Relaxed structures: Fm-3m K2PtCl6(111) on Fm-3m Cs2TeBr6(111)

4 cells of K2PtCl6(111) on 3 of Cs2TeBr6(111), with [10-1] along [1-21]; the film is strained by −2.5% and −2.5% in the plane and +2.0% along its normal. The learned potential PET-MAD placed the film on the substrate, for up to three pairs of terminations. DFT then relaxed up to 6 Å on each side of the interface, with the rest of the substrate held and the rest of the film rigid, and the same atoms of each slab alone.

The interface (54 Br, 96 Cl, 18 Cs, 32 K, 16 Pt and 9 Te atoms), relaxed in r2SCAN+rVV10:
225
Lattice="0 13.3229 0 -11.5379 -6.6614 0 0 0 51.84" pbc="T T F"
Br -9.627 -3.321 6.535
Br -5.759 -3.32 6.534
Br -3.848 -0.008 6.525
Br -9.605 3.342 6.534
Br -5.781 3.341 6.535
Br -1.913 3.342 6.534
Br -7.694 6.653 6.525
Br -0.002 6.653 6.525
Br -1.935 10.002 6.535
Cs -7.687 0.001 6.683
Cs -11.533 6.663 6.683
Cs -3.841 6.663 6.683
Te -7.691 -4.44 8.062
Te -11.536 2.221 8.062
Te -3.845 2.221 8.062
Br -9.598 -5.542 9.67
Cs -11.534 -2.218 9.71
Br -7.691 -2.245 9.67
Cs -3.842 -2.218 9.71
Br -9.634 1.124 9.667
Br -5.753 1.119 9.67
Br -1.942 1.124 9.667
Cs -7.688 4.444 9.71
Br -3.845 4.417 9.67
Br -5.788 7.785 9.667
Br -1.907 7.78 9.67
Br 0.001 11.078 9.67
Cs -7.692 -4.441 12.846
Br -9.618 -1.112 12.849
Br -5.766 -1.112 12.849
Br -1.926 -1.112 12.849
Br -7.692 2.224 12.849
Cs -3.846 2.22 12.846
Br 0 2.224 12.849
Br -9.612 5.549 12.849
Br -5.772 5.549 12.849
Br -1.92 5.549 12.849
Br -3.846 8.886 12.849
Cs 0 8.882 12.846
Te -3.846 -2.22 14.416
Te -7.692 4.441 14.416
Te 0 4.441 14.416
Br -9.618 -3.329 15.983
Br -5.766 -3.329 15.983
Cs -7.692 0 15.986
Br -3.846 -0.004 15.983
Cs 0 0 15.986
Br -9.612 3.333 15.983
Br -5.772 3.333 15.983
Br -1.92 3.333 15.983
Br -7.692 6.658 15.983
Cs -3.846 6.661 15.986
Br 0 6.658 15.983
Br -1.926 9.994 15.983
Br -7.696 -2.178 19.108
Cs -7.694 4.407 19.122
Cs -0.013 4.471 19.122
Br -9.638 7.737 19.104
Br -5.715 7.763 19.113
Cs -3.801 11.105 19.123
Br -9.605 1.111 19.173
Br -5.77 1.114 19.159
Br -1.912 1.093 19.161
Br -11.53 4.437 19.17
Br -3.826 4.451 19.162
Br -1.911 7.774 19.172
Te -11.512 -6.647 20.75
Te -7.67 -0.023 20.752
Te -3.857 6.666 20.755
Cs -7.692 -4.442 21.986
Br -11.488 -4.396 22.197
Br -5.734 -1.169 22.198
Cs -3.828 2.219 22.246
Br -5.815 5.563 22.204
Br -9.581 -1.166 22.292
Br -1.94 -1.108 22.323
Cs -11.514 2.219 22.251
Br -7.654 2.244 22.321
Br -1.896 5.521 22.319
Br -9.562 5.59 22.283
Br -3.886 8.893 22.294
Cl -10.538 0.584 25.387
Cl -10.522 3.841 25.398
Cl -1.814 8.886 25.404
Cl -10.516 -2.81 25.487
Cl -7.604 -1.15 25.537
Cl -4.762 0.527 25.489
Cl -1.825 2.204 25.506
Cl -4.747 3.905 25.49
Cl -7.594 5.553 25.499
Cl -10.486 7.25 25.515
Cl -4.77 7.201 25.527
Cl -4.759 10.563 25.483
K -7.612 2.178 25.621
K -1.883 5.546 25.62
K -1.821 12.233 25.62
K -7.604 8.873 25.862
Pt -11.46 -4.44 26.84
Pt -5.687 -1.124 26.84
Pt -11.465 2.212 26.761
Pt -5.703 5.537 26.842
Cl -9.592 2.198 28.143
Cl -0.867 7.254 28.144
Cl -9.605 -4.419 28.243
Cl -3.788 -1.107 28.189
Cl -6.619 0.498 28.229
Cl -0.849 0.595 28.225
Cl -0.878 3.849 28.206
Cl -6.635 3.889 28.2
Cl -3.825 5.531 28.219
Cl -0.85 10.494 28.155
Cl -6.584 -2.736 28.254
K -9.548 -1.107 28.265
K -3.768 2.209 28.282
K -9.544 5.528 28.262
Cl -6.637 7.128 28.256
K -3.751 8.872 28.263
K -11.463 -4.449 31.079
Cl -8.586 -2.738 31.146
Cl -11.418 -1.137 31.146
K -5.694 -1.119 31.079
Cl -8.614 0.517 31.145
Cl -2.817 0.592 31.146
K -11.463 2.212 31.079
Cl -5.649 2.194 31.146
Cl -2.845 3.848 31.145
Cl -8.586 3.923 31.146
Cl -11.418 5.525 31.146
K -5.694 5.543 31.079
Cl -8.614 7.178 31.145
Cl -2.817 7.254 31.146
Cl -5.649 8.856 31.146
Cl -2.845 10.509 31.145
Pt -9.539 -1.119 32.508
Pt -3.77 2.212 32.508
Pt -9.539 5.543 32.508
Pt -3.77 8.873 32.508
Cl -10.46 -2.755 33.872
Cl -7.659 -1.103 33.869
Cl -10.494 0.499 33.871
Cl -4.691 0.576 33.872
K -7.616 2.213 33.941
Cl -1.89 2.228 33.869
Cl -4.725 3.83 33.871
Cl -10.46 3.906 33.872
K -1.847 5.544 33.941
Cl -7.659 5.559 33.869
Cl -10.494 7.161 33.871
Cl -4.691 7.237 33.872
K -7.616 8.875 33.941
Cl -1.89 8.889 33.869
Cl -4.725 10.492 33.871
K -1.847 12.205 33.941
Cl -9.495 -4.467 36.834
Cl -6.691 -2.814 36.833
K -9.54 -1.119 36.767
Cl -3.726 -1.137 36.834
Cl -0.922 0.517 36.833
Cl -6.663 0.592 36.834
Cl -9.495 2.194 36.834
K -3.771 2.212 36.767
Cl -6.691 3.848 36.833
Cl -0.894 3.923 36.834
K -9.54 5.543 36.767
Cl -3.726 5.525 36.834
Cl -0.922 7.178 36.833
Cl -6.663 7.254 36.834
K -3.771 8.874 36.767
Cl -0.894 10.584 36.834
Pt -7.616 2.212 38.196
Pt -1.847 5.543 38.196
Pt -7.616 8.873 38.196
Pt -1.847 12.204 38.196
K -11.462 -4.448 39.629
Cl -8.571 -2.831 39.559
Cl -11.505 -1.103 39.557
K -5.693 -1.117 39.629
Cl -2.802 0.499 39.559
Cl -8.537 0.576 39.56
K -11.462 2.213 39.629
Cl -5.736 2.228 39.557
Cl -8.571 3.83 39.559
Cl -2.769 3.906 39.56
K -5.693 5.544 39.629
Cl -11.505 5.559 39.557
Cl -8.537 7.237 39.56
Cl -2.802 7.161 39.559
Cl -5.736 8.889 39.557
Cl -2.769 10.568 39.56
K -7.619 2.209 42.435
K -1.85 5.54 42.435
K -7.619 8.871 42.435
K -1.85 12.202 42.435
Cl -10.518 -6.069 42.531
Cl -10.534 -2.824 42.526
Cl -4.749 -2.738 42.531
Cl -7.567 -1.135 42.528
Cl -4.765 0.506 42.526
Cl -10.518 0.592 42.531
Cl -1.798 2.195 42.528
Cl -10.534 3.837 42.526
Cl -4.749 3.923 42.531
Cl -7.567 5.526 42.528
Cl -4.765 7.168 42.526
Cl -1.798 8.857 42.528
Pt -11.463 -4.45 43.915
Pt -5.694 -1.12 43.915
Pt -11.463 2.211 43.915
Pt -5.694 5.542 43.915
K -9.537 -1.115 45.095
K -3.768 2.215 45.095
K -9.537 5.546 45.095
K -3.768 8.877 45.095
Cl -9.566 -4.438 45.263
Cl -6.629 -2.76 45.27
Cl -3.797 -1.107 45.263
Cl -6.648 0.518 45.262
Cl -0.86 0.57 45.27
Cl -9.566 2.223 45.263
Cl -0.879 3.849 45.262
Cl -6.629 3.901 45.27
Cl -3.797 5.554 45.263
Cl -6.648 7.18 45.262
Cl -0.86 7.232 45.27
Cl -0.879 10.511 45.262

The strained slab of Fm-3m K2PtCl6(111) alone (96 Cl, 32 K and 16 Pt atoms), relaxed in r2SCAN+rVV10:
144
Lattice="0 13.3229 0 -11.5379 -6.6614 0 0 0 33.6" pbc="T T F"
Cl -10.514 -2.805 6.912
Cl -7.576 -1.125 6.913
Cl -4.745 0.526 6.912
Cl -10.5 0.58 6.909
Cl -1.807 2.206 6.913
Cl -10.514 3.857 6.912
Cl -4.731 3.911 6.909
Cl -7.576 5.536 6.913
Cl -10.5 7.242 6.909
Cl -4.745 7.187 6.912
Cl -1.807 8.867 6.913
Cl -4.731 10.573 6.909
K -7.607 2.213 7.08
K -1.838 5.543 7.08
K -7.607 8.874 7.08
K -1.838 12.205 7.08
Pt -11.452 -4.448 8.253
Pt -5.683 -1.118 8.253
Pt -11.452 2.213 8.253
Pt -5.683 5.544 8.253
Cl -9.578 -4.441 9.633
Cl -6.611 -2.745 9.634
Cl -3.809 -1.11 9.633
Cl -6.627 0.499 9.636
Cl -0.842 0.585 9.634
Cl -9.578 2.221 9.633
Cl -0.858 3.829 9.636
Cl -6.611 3.916 9.634
Cl -3.809 5.551 9.633
Cl -6.627 7.16 9.636
Cl -0.842 7.247 9.634
Cl -0.858 10.491 9.636
K -9.53 -1.12 9.71
K -3.761 2.211 9.71
K -9.53 5.542 9.71
K -3.761 8.873 9.71
K -11.454 -4.451 12.527
K -5.685 -1.12 12.527
K -11.454 2.211 12.527
K -5.685 5.541 12.527
Cl -8.577 -2.74 12.594
Cl -11.409 -1.138 12.593
Cl -8.605 0.515 12.592
Cl -2.808 0.591 12.594
Cl -5.64 2.193 12.593
Cl -2.836 3.846 12.592
Cl -8.577 3.921 12.594
Cl -11.409 5.523 12.593
Cl -8.605 7.177 12.592
Cl -2.808 7.252 12.594
Cl -5.64 8.854 12.593
Cl -2.836 10.508 12.592
Pt -9.53 -1.12 13.956
Pt -3.761 2.211 13.956
Pt -9.53 5.541 13.956
Pt -3.761 8.872 13.956
Cl -10.451 -2.757 15.319
Cl -7.65 -1.104 15.317
Cl -10.485 0.498 15.318
Cl -4.683 0.574 15.319
Cl -1.881 2.226 15.317
Cl -4.716 3.829 15.318
Cl -10.451 3.905 15.319
Cl -7.65 5.557 15.317
Cl -10.485 7.159 15.318
Cl -4.683 7.235 15.319
Cl -1.881 8.888 15.317
Cl -4.716 10.49 15.318
K -7.607 2.212 15.388
K -1.838 5.542 15.388
K -7.607 8.873 15.388
K -1.838 12.204 15.388
K -9.531 -1.12 18.215
K -3.762 2.211 18.215
K -9.531 5.541 18.215
K -3.762 8.872 18.215
Cl -9.486 -4.469 18.281
Cl -6.682 -2.815 18.28
Cl -3.717 -1.138 18.281
Cl -0.913 0.515 18.28
Cl -6.654 0.591 18.282
Cl -9.486 2.193 18.281
Cl -6.682 3.846 18.28
Cl -0.885 3.921 18.282
Cl -3.717 5.523 18.281
Cl -0.913 7.177 18.28
Cl -6.654 7.252 18.282
Cl -0.885 10.583 18.282
Pt -7.607 2.211 19.644
Pt -1.838 5.541 19.644
Pt -7.607 8.872 19.644
Pt -1.838 12.203 19.644
Cl -8.562 -2.833 21.006
Cl -11.496 -1.104 21.005
Cl -2.793 0.498 21.006
Cl -8.528 0.574 21.007
Cl -5.727 2.226 21.005
Cl -8.562 3.829 21.006
Cl -2.76 3.905 21.007
Cl -11.496 5.557 21.005
Cl -8.528 7.235 21.007
Cl -2.793 7.159 21.006
Cl -5.727 8.888 21.005
Cl -2.76 10.566 21.007
K -11.453 -4.45 21.076
K -5.684 -1.119 21.076
K -11.453 2.212 21.076
K -5.684 5.542 21.076
K -7.609 2.208 23.883
K -1.841 5.539 23.883
K -7.609 8.869 23.883
K -1.841 12.2 23.883
Cl -10.525 -2.826 23.974
Cl -7.558 -1.137 23.976
Cl -4.756 0.505 23.974
Cl -10.509 0.591 23.979
Cl -1.789 2.194 23.976
Cl -10.525 3.836 23.974
Cl -4.74 3.921 23.979
Cl -7.558 5.524 23.976
Cl -4.756 7.166 23.974
Cl -10.509 7.252 23.979
Cl -1.789 8.855 23.976
Cl -4.74 10.583 23.979
Pt -11.454 -4.452 25.362
Pt -5.684 -1.121 25.362
Pt -11.454 2.21 25.362
Pt -5.684 5.54 25.362
K -9.528 -1.117 26.542
K -3.759 2.214 26.542
K -9.528 5.544 26.542
K -3.759 8.875 26.542
Cl -9.557 -4.44 26.71
Cl -6.62 -2.762 26.717
Cl -3.788 -1.109 26.71
Cl -6.639 0.517 26.709
Cl -0.851 0.569 26.717
Cl -9.557 2.222 26.71
Cl -0.87 3.848 26.709
Cl -6.62 3.9 26.717
Cl -3.788 5.553 26.71
Cl -6.639 7.178 26.709
Cl -0.851 7.23 26.717
Cl -0.87 10.509 26.709
